Relaxed structures: P-3m1 TiSe2(0001) on Fm-3m Cu(111)

7 cells of TiSe2(0001) on 13 of Cu(111), with [4-510] along [3-41]; the film is strained by −3.0% and −3.0% in the plane and +2.2% along its normal. The learned potential PET-MAD placed the film on the substrate, for up to three pairs of terminations. DFT then relaxed up to 6 Å on each side of the interface, with the rest of the substrate held and the rest of the film rigid, and the same atoms of each slab alone.

The interface (78 Cu, 28 Se and 14 Ti atoms), relaxed in r2SCAN+rVV10:
120
Lattice="-2.5239 8.7432 0 -6.3098 -6.5574 0 0 0 35.84" pbc="T T F"
Cu -6.309 -3.648 7.11
Cu -3.785 -3.648 7.11
Cu -7.571 -1.462 7.11
Cu -5.047 -1.462 7.11
Cu -2.523 -1.462 7.11
Cu -6.309 0.724 7.11
Cu -3.785 0.724 7.11
Cu -1.261 0.724 7.11
Cu -7.571 2.909 7.11
Cu -5.047 2.909 7.11
Cu -2.523 2.909 7.11
Cu -3.785 5.095 7.11
Cu -2.523 7.281 7.11
Cu -6.31 -5.106 9.138
Cu -5.048 -2.92 9.138
Cu -6.31 -0.734 9.138
Cu -3.786 -0.734 9.138
Cu -1.262 -0.734 9.138
Cu -7.572 1.452 9.138
Cu -5.048 1.452 9.138
Cu -2.524 1.452 9.138
Cu -6.31 3.638 9.138
Cu -3.786 3.638 9.138
Cu -1.262 3.638 9.138
Cu -5.048 5.823 9.138
Cu -2.524 5.823 9.138
Cu -5.043 -4.369 11.17
Cu -6.305 -2.184 11.17
Cu -3.781 -2.184 11.17
Cu -7.567 0.002 11.17
Cu -5.043 0.002 11.17
Cu -2.519 0.002 11.17
Cu -8.829 2.188 11.17
Cu -6.305 2.188 11.17
Cu -3.781 2.188 11.17
Cu -1.257 2.188 11.17
Cu -5.043 4.374 11.17
Cu -2.519 4.374 11.17
Cu -3.781 6.559 11.17
Cu -6.316 -3.635 13.22
Cu -3.797 -3.634 13.217
Cu -7.58 -1.446 13.219
Cu -5.054 -1.448 13.233
Cu -2.53 -1.447 13.22
Cu -6.32 0.737 13.22
Cu -3.793 0.737 13.214
Cu -1.272 0.737 13.226
Cu -7.579 2.928 13.221
Cu -5.051 2.922 13.228
Cu -2.531 2.927 13.223
Cu -3.797 5.11 13.226
Cu -2.529 7.293 13.221
Cu -6.321 -5.083 15.276
Cu -5.054 -2.901 15.281
Cu -6.321 -0.705 15.283
Cu -3.777 -0.701 15.275
Cu -1.26 -0.722 15.272
Cu -7.574 1.49 15.263
Cu -5.051 1.456 15.263
Cu -2.536 1.487 15.271
Cu -6.302 3.669 15.269
Cu -3.788 3.667 15.288
Cu -1.255 3.668 15.258
Cu -2.527 5.842 15.276
Cu -5.066 5.855 15.265
Cu -6.306 -6.537 17.308
Cu -5.037 -4.37 17.296
Cu -6.303 -2.162 17.314
Cu -3.793 -2.15 17.303
Cu -5.033 0.005 17.313
Cu -2.487 0.037 17.294
Cu -7.573 0.053 17.293
Cu -6.286 2.209 17.267
Cu -3.806 2.206 17.304
Cu -1.261 2.225 17.283
Cu -5.033 4.418 17.316
Cu -2.491 4.384 17.307
Cu -3.793 6.558 17.291
Se -4.87 -1.267 19.582
Se -1.805 0.296 19.63
Se -7.757 0.605 19.644
Se -4.693 2.173 19.614
Se -1.629 3.726 19.594
Se -4.506 5.607 19.591
Se -5.052 -4.699 19.664
Ti -5.962 -2.926 21.226
Ti -2.892 -1.38 21.224
Ti -5.763 0.499 21.224
Ti -2.706 2.059 21.232
Ti -8.658 2.367 21.235
Ti -5.584 3.937 21.23
Ti -2.531 5.489 21.233
Se -3.97 -3.027 22.751
Se -6.851 -1.153 22.754
Se -3.785 0.4 22.754
Se -0.724 1.97 22.758
Se -6.665 2.277 22.755
Se -3.604 3.836 22.76
Se -3.432 7.267 22.757
Se -5.057 -4.67 25.753
Se -4.876 -1.235 25.753
Se -1.812 0.326 25.753
Se -7.761 0.638 25.753
Se -4.696 2.2 25.753
Se -1.631 3.761 25.753
Se -4.516 5.635 25.753
Ti -6.13 -6.342 27.313
Ti -5.949 -2.908 27.313
Ti -2.885 -1.346 27.313
Ti -5.769 0.527 27.313
Ti -2.704 2.088 27.313
Ti -5.589 3.962 27.313
Ti -2.524 5.523 27.313
Se -3.974 -3.004 28.872
Se -6.858 -1.131 28.872
Se -3.793 0.43 28.872
Se -0.729 1.992 28.872
Se -6.678 2.304 28.872
Se -3.613 3.865 28.872
Se -3.433 7.3 28.872

The strained slab of P-3m1 TiSe2(0001) alone (28 Se and 14 Ti atoms), relaxed in r2SCAN+rVV10:
42
Lattice="-2.5239 8.7432 0 -6.3098 -6.5574 0 0 0 22.4" pbc="T T F"
Se -5.054 -4.702 6.567
Se -4.873 -1.267 6.567
Se -1.809 0.295 6.567
Se -7.759 0.607 6.567
Se -4.693 2.168 6.567
Se -1.629 3.73 6.567
Se -4.513 5.602 6.567
Ti -6.142 -6.363 8.13
Ti -5.967 -2.927 8.131
Ti -2.898 -1.368 8.132
Ti -5.78 0.509 8.132
Ti -2.719 2.067 8.132
Ti -5.604 3.945 8.133
Ti -2.537 5.504 8.134
Se -3.963 -3.038 9.688
Se -6.848 -1.164 9.687
Se -3.783 0.397 9.688
Se -0.718 1.958 9.687
Se -6.668 2.27 9.687
Se -3.603 3.831 9.687
Se -3.423 7.267 9.687
Se -5.051 -4.695 12.677
Se -4.871 -1.26 12.677
Se -1.806 0.301 12.677
Se -7.755 0.613 12.677
Se -4.691 2.175 12.677
Se -1.626 3.736 12.677
Se -4.51 5.609 12.677
Ti -5.944 -2.933 14.237
Ti -2.879 -1.371 14.237
Ti -5.764 0.502 14.237
Ti -2.699 2.063 14.237
Ti -8.648 2.376 14.237
Ti -5.583 3.937 14.237
Ti -2.519 5.498 14.237
Se -3.968 -3.029 15.796
Se -6.853 -1.156 15.796
Se -3.788 0.405 15.796
Se -0.723 1.967 15.796
Se -6.673 2.279 15.796
Se -3.608 3.84 15.796
Se -3.427 7.275 15.796
